Relaxed structures from a DFT study of these cases:
- C on O's site with added F near the interface of amorphous Al2O3 on amorphous InGaZnO4
- C on O's site near the interface of amorphous Al2O3 on amorphous InGaZnO4

They can include metastable forms and reference structures, such as a clean host or a free molecule. Learned potentials proposed many of the starting structures, and made any amorphous part.

A periodic cell (Al52CFGa20In20O157Zn20, charge +3), relaxed in r2SCAN:
271
Lattice="11 0 0 0 11 0 0 0 25.6374" pbc="T T T"
O 7.55 9.493 0.245
O 0.262 9.932 0.247
Ga 8.293 3.75 0.316
In 2.572 3.955 0.525
Zn 6.947 0.271 0.698
Zn 3.553 0.557 0.701
O 5.684 7.203 0.678
In 9.394 9.1 1.039
Ga 5.691 5.317 1.073
O 8.969 5.321 1.101
In 3.567 7.512 1.104
O 5.85 3.249 1.19
In 10.938 6.154 1.162
O 1.386 7.733 1.16
O 3.839 5.385 1.376
O 9.082 2.656 1.618
Zn 10.981 2.914 1.644
O 3.101 2.198 1.708
O 3.303 9.901 1.719
O 0.422 0.989 1.757
Zn 1.434 9.657 1.831
O 0.924 4.487 2.207
O 5.82 0.302 2.408
O 8.761 10.629 2.449
O 9.622 7.552 2.531
Ga 5.766 2.139 2.577
O 6.394 5.587 2.873
Zn 8.438 5.825 2.934
Ga 10.331 0.34 3.06
O 4.288 7.738 3.113
Ga 2.845 2.03 3.491
Zn 8.842 2.913 3.498
O 0.351 9.748 3.482
In 4.244 9.916 3.573
O 7.136 2.154 3.843
O 1.035 6.74 3.763
O 4.593 2.719 3.927
Zn 4.968 4.729 3.932
Ga 1.319 4.899 3.985
Ga 10.694 7.992 3.964
In 7.35 10.927 4.103
O 9.389 4.571 4.258
Zn 2.862 7.148 4.272
In 6.032 7.353 4.287
O 1.653 3.04 4.41
O 2.923 0.462 4.481
O 10.098 1.493 4.481
O 3.205 5.223 4.584
O 5.987 9.417 4.559
O 7.938 6.93 4.982
Zn 1.493 10.106 5.015
O 2.943 8.863 5.158
Ga 5.828 2.475 5.45
O 8.744 10.058 5.443
O 6.193 4.303 5.534
Zn 0.125 2.964 5.652
O 10.681 8.183 5.776
O 6.62 0.912 5.933
O 0.852 4.905 5.943
In 8.306 5.039 5.937
O 5.077 6.869 6.151
In 2.805 4.056 6.344
In 9.772 0.53 6.427
Zn 2.864 0.902 6.612
O 4.242 2.395 6.607
In 8.665 8.254 6.56
Zn 0.314 6.569 6.703
O 0.812 10.765 6.715
In 3.877 8.326 6.946
O 9.816 2.592 7.069
O 1.63 2.477 7.184
Zn 5.729 5.414 7.296
O 9.426 6.338 7.35
O 4.127 10.47 7.376
O 1.76 7.691 7.622
In 6.393 10.783 7.616
O 7.473 4.449 7.799
O 7.026 8.777 7.777
Ga 0.836 9.308 7.851
O 4.003 4.58 8.02
O 8.463 0.401 8.104
Ga 4.489 2.613 8.492
In 8.132 2.562 8.473
O 6.139 1.793 8.617
O 10.157 9.095 8.622
In 0.348 3.003 8.755
Zn 8.633 5.54 8.983
O 4.146 8.304 9.068
O 1.97 9.76 9.349
Ga 3.894 10.245 9.265
O 5.895 6.077 9.352
O 3.422 1.231 9.457
O 9.565 3.866 9.594
Zn 2.264 7.658 9.615
In 6.271 8.103 9.626
O 10.939 1.2 9.71
Ga 4.357 5.218 9.794
O 5.745 10.282 9.818
In 9.362 10.921 9.927
O 1.819 3.821 10.097
O 8.388 7.118 10.145
Ga 10.053 7.952 10.11
Zn 1.577 0.408 10.172
O 4.603 3.442 10.252
O 0.534 6.921 10.352
Zn 6.228 1.131 10.507
O 8.132 1.574 10.519
O 3.208 6.283 10.832
Ga 3.055 2.634 10.936
O 9.841 9.42 11.289
In 1.191 5.29 11.523
In 9.249 2.969 11.582
O 2.058 1.324 11.785
Zn 7.729 6.472 11.907
O 3.458 9.279 11.884
O 5.959 7.737 11.992
O 5.339 1.283 12.138
Ga 4.136 7.392 12.069
O 10.98 3.743 12.298
O 8.158 4.679 12.307
Zn 4.707 10.552 12.642
O 3.462 3.64 12.691
O 5.154 5.112 12.71
O 9.907 1.228 12.816
Ga 0.716 1.133 13.023
C 4.737 3.998 12.973
Ga 9.827 8.981 13.094
O 8.317 7.853 13.205
O 0.505 8.155 13.338
Ga 2.227 9.066 13.342
Ga 5.829 2.336 13.556
O 0.994 5.518 13.635
O 3.172 7.327 13.564
Ga 6.637 8.397 13.75
O 7.615 2.55 13.871
O 1.215 10.607 13.902
F 3.594 0.522 13.961
Al 8.07 4.27 13.998
O 6.17 10.162 13.983
Zn 3.061 2.312 14.138
Al 0.216 4.01 14.096
O 1.119 2.457 14.277
Al 0.663 6.916 14.622
O 9.468 9.988 14.563
In 9.11 1.1 14.781
O 9.584 3.966 14.809
O 7.387 5.582 14.962
O 2.992 9.21 15.114
O 5.734 7.647 15.239
O 5.389 1.651 15.319
Al 3.557 7.499 15.394
O 4.081 5.748 15.508
O 10.14 7.192 15.482
Al 1.839 10.419 15.645
Al 6.071 10.995 15.572
O 3.131 3.356 15.801
Al 5.773 5.804 15.847
O 1.895 6.792 15.832
O 0.747 4.239 16.009
Al 9.822 8.959 15.973
Al 2.486 5.069 16.095
Al 8.565 6.523 16.068
O 7.713 0.343 16.174
Al 1.242 2.474 16.183
O 2.162 0.998 16.288
O 10.449 1.923 16.3
O 8.191 8.299 16.343
O 0.399 9.653 16.423
Al 4.659 2.8 16.515
Al 9.757 3.579 16.677
O 5.783 4.148 16.703
O 5.467 9.826 16.75
Al 6.509 8.319 16.919
O 8.902 5.142 17.14
O 8.057 2.8 17.202
O 6.711 6.45 17.32
O 3.937 7.711 17.319
Al 7.288 4.329 17.614
O 2.683 10.191 17.714
Al 7.854 1.145 17.772
O 2.52 5.187 17.874
Al 4.161 9.357 17.866
O 4.259 1.942 17.958
O 1.474 2.578 18.069
Al 0.94 9.586 18.143
Al 2.586 1.036 18.187
Al 2.721 6.879 18.347
O 10.276 3.507 18.487
O 1.359 7.944 18.586
O 6.451 0.555 18.657
O 9.302 0.822 18.74
Al 1.157 4.327 18.692
O 6.733 8.555 18.692
O 10.192 9.106 18.669
Al 10.844 1.816 18.811
O 0.844 0.24 18.875
O 0.093 5.739 18.898
Al 7.196 6.838 19.136
O 7.465 4.737 19.316
Al 9.433 5.053 19.26
O 8.929 6.836 19.323
Al 10.686 7.441 19.312
Al 5.088 1.522 19.519
O 4.535 9.368 19.644
Al 9.457 10.323 19.704
Al 6.358 9.991 19.823
O 3.306 0.897 19.919
O 3.447 6.747 19.96
O 5.941 6.404 20.316
O 1.882 4.248 20.372
O 0.43 1.947 20.524
O 5.971 2.819 20.468
O 7.965 10.218 20.539
Al 0.966 0.211 20.779
Al 6.141 4.643 20.796
Al 4.831 7.774 20.75
O 5.545 0.367 20.905
O 2.038 9.762 20.864
O 9.77 4.705 20.971
O 0.089 7.469 21.038
Al 3.735 10.467 20.986
Al 2.949 5.494 21.089
O 10.413 10.431 21.136
Al 1.313 3.026 21.536
O 6.199 8.784 21.454
O 4.378 4.595 21.658
Al 6.587 1.675 21.843
Al 1.647 8.181 21.796
Al 0.055 5.789 21.861
O 3.609 8.276 22.019
O 1.829 6.301 22.187
Al 7.576 9.63 22.164
O 8.251 2.361 22.268
O 7.175 4.882 22.304
Al 8.852 4.21 22.418
O 2.7 2.473 22.537
O 1.007 0.481 22.581
O 0.456 4.018 22.673
O 3.862 10.944 22.791
Al 4.144 3.399 22.949
Al 10.594 10.258 22.915
O 6.978 0.121 23.032
O 9.047 9.091 23.019
O 9.768 5.94 23.121
O 5.603 2.416 23.154
Al 2.478 0.873 23.348
O 0.757 8.869 23.296
O 5.011 6.458 23.624
Al 6.566 5.778 23.719
Al 4.136 7.934 23.651
Al 9.265 7.471 23.781
Al 5.345 10.849 23.773
Al 8.695 1.732 23.885
O 9.993 0.552 24.218
O 9.315 3.547 24.224
O 7.569 7.177 24.218
O 5.356 9.141 24.264
Al 0.097 3.962 24.36
O 4.055 3.494 24.721
O 2.833 8.088 24.805
O 2.151 0.55 25.008
Al 5.713 2.665 25.038
Al 1.041 8.409 25.026
O 6.685 4.62 25.105
O 7.499 1.971 25.202
O 1.003 5.173 25.242
O 10.264 7.673 25.246
Al 6.543 8.234 25.218
O 5.199 0.827 25.27
O 0.601 2.604 25.368
Al 0.44 0.768 25.516

A periodic cell (Al52CFGa20In20O157Zn20, charge +3), relaxed in r2SCAN:
271
Lattice="11 0 0 0 11 0 0 0 25.6374" pbc="T T T"
Ga 8.295 3.767 0.331
O 7.578 9.494 0.255
O 0.286 9.938 0.285
In 2.588 3.966 0.503
Zn 6.961 0.277 0.66
Zn 3.566 0.533 0.676
O 5.702 7.205 0.691
Ga 5.707 5.319 1.089
O 8.973 5.335 1.136
In 3.571 7.505 1.102
In 9.415 9.095 1.08
O 5.893 3.242 1.198
In 10.943 6.162 1.181
O 1.39 7.727 1.175
O 3.855 5.379 1.375
O 3.132 2.216 1.632
O 9.086 2.657 1.615
O 3.361 9.808 1.594
Zn 10.985 2.925 1.65
O 0.452 1.008 1.78
Zn 1.484 9.644 1.87
O 0.926 4.498 2.22
O 5.855 0.283 2.362
O 8.822 10.615 2.489
Ga 5.788 2.113 2.576
O 9.664 7.562 2.596
O 6.398 5.563 2.895
Zn 8.463 5.834 2.982
Ga 10.396 0.318 3.092
O 4.265 7.7 3.133
Ga 2.84 2.01 3.406
Zn 8.816 2.87 3.49
O 0.431 9.755 3.549
In 4.312 9.878 3.465
O 1.058 6.746 3.832
O 7.132 2.086 3.878
O 4.586 2.683 3.906
Zn 4.96 4.686 3.93
Ga 1.347 4.894 3.987
Ga 10.749 8.028 4.032
O 2.955 0.356 4.132
In 7.38 10.891 4.115
O 9.369 4.509 4.281
In 6.018 7.307 4.3
O 1.681 3.001 4.395
Zn 2.874 7.159 4.36
O 10.104 1.464 4.511
O 6.036 9.364 4.477
O 3.21 5.202 4.611
O 7.923 6.869 5.01
Zn 1.664 10.251 5.045
O 2.995 8.874 5.238
Ga 5.743 2.375 5.463
O 6.146 4.21 5.544
O 8.765 10.006 5.459
Zn 0.067 2.946 5.602
O 0.826 4.833 5.916
In 8.27 4.965 5.947
O 10.684 8.152 5.867
O 6.525 0.807 5.952
O 5.079 6.858 6.184
In 2.775 3.912 6.286
In 9.775 0.482 6.45
O 4.166 2.268 6.635
In 8.632 8.207 6.592
Zn 0.275 6.468 6.704
O 0.849 10.726 6.764
In 3.859 8.285 7.029
O 9.745 2.553 7.067
O 1.511 2.449 7.186
Zn 5.699 5.354 7.247
Zn 2.686 0.829 7.306
O 9.386 6.265 7.368
O 1.748 7.562 7.639
O 4.062 10.354 7.685
In 6.274 10.717 7.674
O 7.415 4.381 7.8
O 6.974 8.724 7.809
Ga 0.786 9.163 7.77
O 3.983 4.518 7.976
O 8.404 0.349 8.093
In 8.071 2.499 8.469
Ga 4.489 2.605 8.488
O 10.101 9.037 8.572
O 6.086 1.716 8.67
In 0.236 2.962 8.739
Zn 8.552 5.487 8.991
O 4.113 8.073 9.166
O 3.218 1.339 9.323
O 5.913 5.972 9.396
O 1.868 9.627 9.355
O 9.485 3.822 9.617
Zn 2.207 7.529 9.638
Ga 3.837 9.905 9.645
O 10.958 1.134 9.709
Ga 4.315 5.181 9.718
In 6.277 8.001 9.669
In 9.352 10.89 9.889
O 1.687 3.873 10.018
O 5.733 10.153 9.951
O 8.367 7.087 10.148
Ga 10.018 7.937 10.081
Zn 1.558 0.263 10.253
O 4.518 3.423 10.275
O 0.472 6.879 10.339
Zn 6.237 1.034 10.53
O 8.123 1.525 10.517
Ga 2.896 2.646 10.746
O 3.184 6.115 10.889
O 9.841 9.407 11.259
In 1.08 5.259 11.49
In 9.191 2.944 11.6
O 3.358 9.696 11.645
O 2.019 1.407 11.755
Zn 7.787 6.479 11.939
O 5.96 7.613 12.04
O 5.413 1.297 12.164
O 10.931 3.724 12.329
O 8.153 4.678 12.322
Ga 4.331 6.715 12.257
Zn 4.754 10.568 12.635
O 9.875 1.223 12.816
O 3.488 3.709 12.779
O 5.228 5.09 12.809
Ga 0.686 1.205 12.991
C 4.724 3.956 13.039
Ga 9.868 9.015 13.073
O 8.345 7.892 13.198
Ga 2.302 9.165 13.181
O 0.572 8.211 13.264
O 3.304 7.508 13.454
Ga 5.861 2.326 13.582
O 1 5.552 13.586
Ga 6.643 8.396 13.732
O 1.222 10.661 13.825
O 7.641 2.572 13.9
F 3.626 0.547 13.954
Al 8.079 4.291 14.016
O 6.184 10.164 13.977
Zn 3.043 2.301 14.139
Al 0.221 4.054 14.116
O 1.112 2.49 14.272
Al 0.702 6.978 14.549
O 9.491 9.998 14.558
In 9.128 1.101 14.79
O 9.592 4.033 14.836
O 7.398 5.619 14.96
O 2.992 9.262 15.032
O 5.758 7.675 15.242
O 5.414 1.656 15.333
O 4.097 5.797 15.419
O 10.181 7.225 15.423
Al 3.58 7.573 15.353
Al 1.829 10.458 15.559
Al 6.092 10.998 15.573
O 1.933 6.834 15.747
O 3.159 3.385 15.782
Al 5.778 5.842 15.85
O 0.789 4.282 15.977
Al 8.626 6.532 16.019
Al 9.848 8.975 15.97
Al 2.512 5.108 16.056
O 7.733 0.355 16.179
Al 1.249 2.509 16.177
O 2.156 1.018 16.259
O 10.449 1.964 16.291
O 8.228 8.284 16.348
O 0.427 9.681 16.39
Al 4.672 2.819 16.508
Al 9.73 3.598 16.69
O 5.781 4.181 16.685
O 5.495 9.832 16.748
Al 6.544 8.327 16.925
O 8.906 5.182 17.139
O 8.044 2.84 17.207
O 6.682 6.461 17.344
O 3.936 7.744 17.285
Al 7.279 4.386 17.614
O 2.714 10.225 17.711
Al 7.859 1.176 17.774
O 2.535 5.23 17.837
Al 4.183 9.38 17.861
O 4.267 1.968 17.952
O 1.486 2.609 18.05
Al 0.97 9.618 18.112
Al 2.599 1.056 18.174
Al 2.742 6.912 18.338
O 10.283 3.534 18.477
O 6.457 0.577 18.649
O 1.374 7.971 18.557
O 10.21 9.134 18.634
O 9.315 0.85 18.73
Al 1.179 4.361 18.674
O 6.76 8.578 18.693
Al 10.858 1.844 18.808
O 0.86 0.267 18.857
O 0.107 5.767 18.879
Al 7.212 6.86 19.148
O 7.482 4.768 19.319
Al 9.448 5.083 19.263
O 8.947 6.865 19.331
Al 10.707 7.472 19.301
Al 5.099 1.547 19.516
O 4.552 9.383 19.638
Al 9.474 10.343 19.688
Al 6.373 10.012 19.822
O 3.315 0.923 19.911
O 3.465 6.768 19.947
O 5.957 6.427 20.327
O 1.897 4.271 20.355
O 0.448 1.969 20.513
O 5.993 2.838 20.462
O 7.983 10.244 20.53
Al 0.985 0.229 20.766
Al 6.157 4.663 20.802
Al 4.846 7.795 20.755
O 5.556 0.389 20.896
O 2.059 9.779 20.857
O 9.791 4.727 20.968
O 0.116 7.492 21.025
Al 3.751 10.494 20.975
Al 2.964 5.516 21.08
O 10.434 10.441 21.118
O 6.215 8.809 21.446
Al 1.328 3.049 21.528
O 4.392 4.612 21.644
Al 6.608 1.69 21.843
Al 1.665 8.202 21.802
Al 0.069 5.815 21.861
O 3.624 8.28 22.022
O 1.844 6.314 22.181
Al 7.596 9.648 22.156
O 8.277 2.374 22.269
O 7.195 4.897 22.307
Al 8.874 4.23 22.419
O 2.716 2.494 22.53
O 1.02 0.503 22.563
O 0.466 4.031 22.673
O 3.872 10.958 22.78
Al 4.164 3.418 22.941
Al 10.611 10.277 22.907
O 6.982 0.128 23.02
O 9.063 9.106 23.009
O 5.626 2.442 23.143
O 9.782 5.969 23.115
Al 2.487 0.89 23.338
O 0.768 8.889 23.302
O 5.026 6.457 23.621
Al 6.585 5.788 23.727
Al 4.143 7.927 23.657
Al 9.276 7.494 23.789
Al 5.353 10.845 23.762
Al 8.727 1.756 23.889
O 10.015 0.559 24.218
O 9.327 3.571 24.228
O 7.58 7.191 24.222
O 5.363 9.14 24.27
Al 0.11 3.966 24.364
O 4.082 3.516 24.709
O 2.826 8.053 24.793
O 2.155 0.554 24.992
Al 5.729 2.672 25.033
Al 1.049 8.419 25.041
O 6.704 4.631 25.113
O 5.211 0.836 25.244
O 7.516 1.976 25.19
Al 6.556 8.242 25.232
O 1.007 5.177 25.251
O 10.27 7.687 25.258
O 0.601 2.606 25.374
Al 0.457 0.769 25.535

A periodic cell (Al52CFGa20In20O157Zn20, charge +3), relaxed in r2SCAN:
271
Lattice="11 0 0 0 11 0 0 0 25.6374" pbc="T T T"
O 7.56 9.479 0.237
O 0.27 9.914 0.248
Ga 8.301 3.74 0.318
In 2.579 3.938 0.523
Zn 6.978 0.26 0.711
Zn 3.572 0.526 0.701
O 5.687 7.184 0.669
In 9.4 9.082 1.034
Ga 5.698 5.297 1.07
O 8.973 5.309 1.108
In 3.572 7.491 1.102
O 5.865 3.234 1.186
In 10.943 6.137 1.171
O 1.391 7.714 1.166
O 3.846 5.364 1.377
O 9.098 2.637 1.606
Zn 10.993 2.9 1.644
O 3.126 2.178 1.696
O 3.302 9.876 1.718
O 0.436 0.975 1.757
Zn 1.434 9.635 1.839
O 0.936 4.473 2.194
O 5.807 0.28 2.397
O 8.748 10.63 2.416
O 9.618 7.547 2.53
Ga 5.743 2.119 2.566
O 6.392 5.567 2.863
Zn 8.442 5.815 2.943
Ga 10.32 0.325 3.037
O 4.285 7.71 3.106
Ga 2.843 2.015 3.474
Zn 8.824 2.901 3.479
O 0.332 9.733 3.477
In 4.234 9.887 3.575
O 7.126 2.129 3.817
O 1.003 6.707 3.76
O 4.584 2.701 3.923
Zn 4.948 4.717 3.921
Ga 1.298 4.869 3.985
Ga 10.684 7.98 3.972
In 7.337 10.912 4.079
O 9.402 4.543 4.243
Zn 2.839 7.114 4.233
In 6.045 7.329 4.255
O 1.627 3.01 4.366
O 2.925 0.45 4.467
O 10.073 1.468 4.461
O 5.985 9.393 4.544
O 3.18 5.195 4.586
O 7.95 6.884 4.951
Zn 1.486 10.128 4.998
O 2.895 8.832 5.113
Ga 5.825 2.467 5.44
O 8.715 10.019 5.417
O 6.202 4.287 5.487
Zn 0.126 2.899 5.612
O 10.664 8.147 5.79
O 6.644 0.915 5.925
O 0.827 4.86 5.945
In 8.319 4.987 5.931
O 5.083 6.845 6.103
In 9.723 0.516 6.392
In 2.784 4.048 6.371
In 8.647 8.205 6.535
Zn 2.897 0.902 6.588
O 4.247 2.409 6.61
Zn 0.277 6.514 6.712
O 0.737 10.738 6.678
In 3.847 8.267 6.887
O 9.754 2.618 7.013
O 1.596 2.43 7.136
Zn 5.719 5.388 7.244
O 4.159 10.412 7.226
O 9.393 6.296 7.367
O 1.732 7.64 7.587
In 6.41 10.729 7.563
O 7.424 4.421 7.764
O 7.053 8.726 7.771
Ga 0.789 9.255 7.777
O 4.008 4.622 7.998
O 8.463 0.389 8.086
In 8.087 2.539 8.469
Ga 4.475 2.582 8.508
O 6.127 1.773 8.62
In 0.226 3.074 8.641
O 10.147 9.067 8.642
Zn 8.504 5.537 8.998
O 4.143 8.293 9
Ga 3.889 10.217 9.101
O 1.951 9.774 9.225
O 3.425 1.127 9.282
O 5.947 6.066 9.354
O 9.441 3.849 9.59
Zn 2.222 7.669 9.567
In 6.279 8.094 9.636
O 10.902 1.283 9.694
O 5.745 10.24 9.693
Ga 4.367 5.266 9.774
Zn 1.598 0.545 9.858
O 1.642 3.963 9.889
In 9.408 10.895 9.892
Ga 10.057 7.938 10.144
O 4.464 3.446 10.221
O 8.404 7.077 10.234
O 0.549 6.953 10.422
Zn 6.274 0.998 10.458
O 8.146 1.491 10.533
O 3.251 6.405 10.759
Ga 2.809 2.945 10.929
O 9.809 9.416 11.306
O 2.108 1.335 11.643
In 9.262 2.907 11.565
In 1.222 5.318 11.596
O 3.211 9.391 11.824
O 5.345 1.172 12.046
Zn 7.949 6.434 12.047
Ga 4.061 7.636 11.952
O 5.879 7.923 12.005
Zn 3.718 0.199 12.164
O 10.995 3.666 12.275
O 2.879 4.106 12.366
O 8.114 4.577 12.384
C 5.134 4.822 12.493
O 9.981 1.186 12.847
Ga 0.799 1.22 13.006
Ga 9.779 9.048 13.119
O 5.408 4.112 13.344
O 8.249 7.93 13.25
O 0.457 8.249 13.435
Ga 2.169 9.056 13.384
O 3.174 7.357 13.492
O 0.637 5.604 13.634
Ga 5.985 1.272 13.722
Ga 6.551 8.57 13.726
F 3.729 1.296 13.87
O 7.536 2.296 13.903
Zn 3.015 3.116 13.928
O 1.435 10.742 13.895
Al 0.107 4 14.082
Al 7.931 4.053 14.05
O 6.371 10.391 14.213
O 1.133 2.52 14.292
O 9.494 10.012 14.618
Al 0.577 6.966 14.679
In 9.207 1.106 14.85
O 9.495 3.768 14.822
O 7.373 5.511 14.951
O 3.055 9.242 15.101
O 5.707 7.675 15.202
Al 3.59 7.514 15.34
O 4.075 5.751 15.457
O 5.523 1.492 15.573
O 10.112 7.239 15.588
Al 1.914 10.455 15.679
O 3.141 3.4 15.824
Al 5.763 5.765 15.824
O 1.909 6.811 15.77
Al 6.282 10.945 15.949
O 0.721 4.258 16.014
Al 2.473 5.112 16.123
Al 8.534 6.523 16.058
Al 9.785 9.009 16.073
Al 1.309 2.491 16.174
O 2.223 1.02 16.34
O 7.956 0.254 16.389
O 10.524 1.909 16.396
O 8.136 8.296 16.354
O 0.436 9.678 16.401
Al 4.663 2.741 16.516
Al 9.791 3.57 16.704
O 5.78 4.115 16.678
O 5.486 9.733 16.868
Al 6.481 8.232 16.969
O 8.908 5.137 17.119
O 8.081 2.804 17.243
O 6.692 6.402 17.307
O 3.935 7.673 17.329
Al 7.285 4.333 17.597
O 2.703 10.179 17.713
Al 7.931 1.186 17.896
O 2.515 5.208 17.886
Al 4.143 9.302 17.917
O 4.254 1.985 18.014
O 1.51 2.602 18.09
Al 0.957 9.598 18.121
Al 2.609 1.047 18.207
Al 2.723 6.88 18.384
O 10.301 3.52 18.511
O 6.459 0.548 18.639
O 1.363 7.958 18.588
O 10.179 9.116 18.61
Al 1.166 4.329 18.71
O 6.733 8.481 18.741
Al 10.893 1.826 18.806
O 0.87 0.235 18.877
O 9.344 0.87 18.871
O 0.109 5.749 18.9
Al 7.207 6.782 19.177
O 7.467 4.751 19.306
Al 9.453 5.051 19.261
O 8.943 6.83 19.327
Al 10.692 7.445 19.303
Al 5.099 1.511 19.536
O 4.543 9.339 19.675
Al 9.483 10.313 19.718
Al 6.371 9.949 19.836
O 3.325 0.871 19.939
O 3.454 6.741 19.986
O 1.888 4.254 20.389
O 5.942 6.374 20.354
O 0.469 1.935 20.53
O 6.002 2.8 20.479
O 7.984 10.183 20.535
Al 0.989 0.2 20.784
Al 6.144 4.617 20.818
Al 4.848 7.753 20.783
O 5.576 0.346 20.903
O 2.054 9.747 20.873
O 9.777 4.7 20.972
O 0.102 7.466 21.03
Al 3.749 10.443 21.005
Al 2.959 5.486 21.114
O 10.446 10.392 21.139
Al 1.329 3.02 21.546
O 6.215 8.766 21.476
O 4.384 4.569 21.666
Al 1.656 8.173 21.804
Al 6.611 1.654 21.855
Al 0.062 5.784 21.86
O 3.62 8.271 22.035
O 1.833 6.297 22.201
Al 7.595 9.614 22.171
O 8.273 2.344 22.276
O 7.19 4.86 22.312
Al 8.871 4.197 22.424
O 2.709 2.46 22.55
O 1.021 0.464 22.588
O 0.459 4.008 22.675
O 3.882 10.937 22.797
Al 10.613 10.242 22.923
O 6.994 0.104 23.035
Al 4.156 3.376 22.959
O 9.064 9.079 23.025
O 9.775 5.932 23.118
O 5.618 2.397 23.157
O 0.769 8.852 23.303
Al 2.491 0.857 23.355
O 5.021 6.444 23.608
Al 6.577 5.764 23.72
Al 4.145 7.918 23.663
Al 9.274 7.458 23.786
Al 5.363 10.833 23.782
Al 8.717 1.724 23.894
O 10.01 0.538 24.223
O 9.33 3.538 24.23
O 7.576 7.165 24.216
O 5.361 9.126 24.272
Al 0.111 3.95 24.364
O 4.071 3.479 24.726
O 2.839 8.065 24.811
O 2.166 0.527 25.012
Al 5.727 2.646 25.041
Al 1.048 8.388 25.033
O 6.697 4.608 25.104
O 7.513 1.956 25.201
O 1.012 5.164 25.241
O 10.273 7.654 25.248
Al 6.551 8.219 25.22
O 5.217 0.811 25.273
O 0.623 2.589 25.366
Al 0.457 0.751 25.519
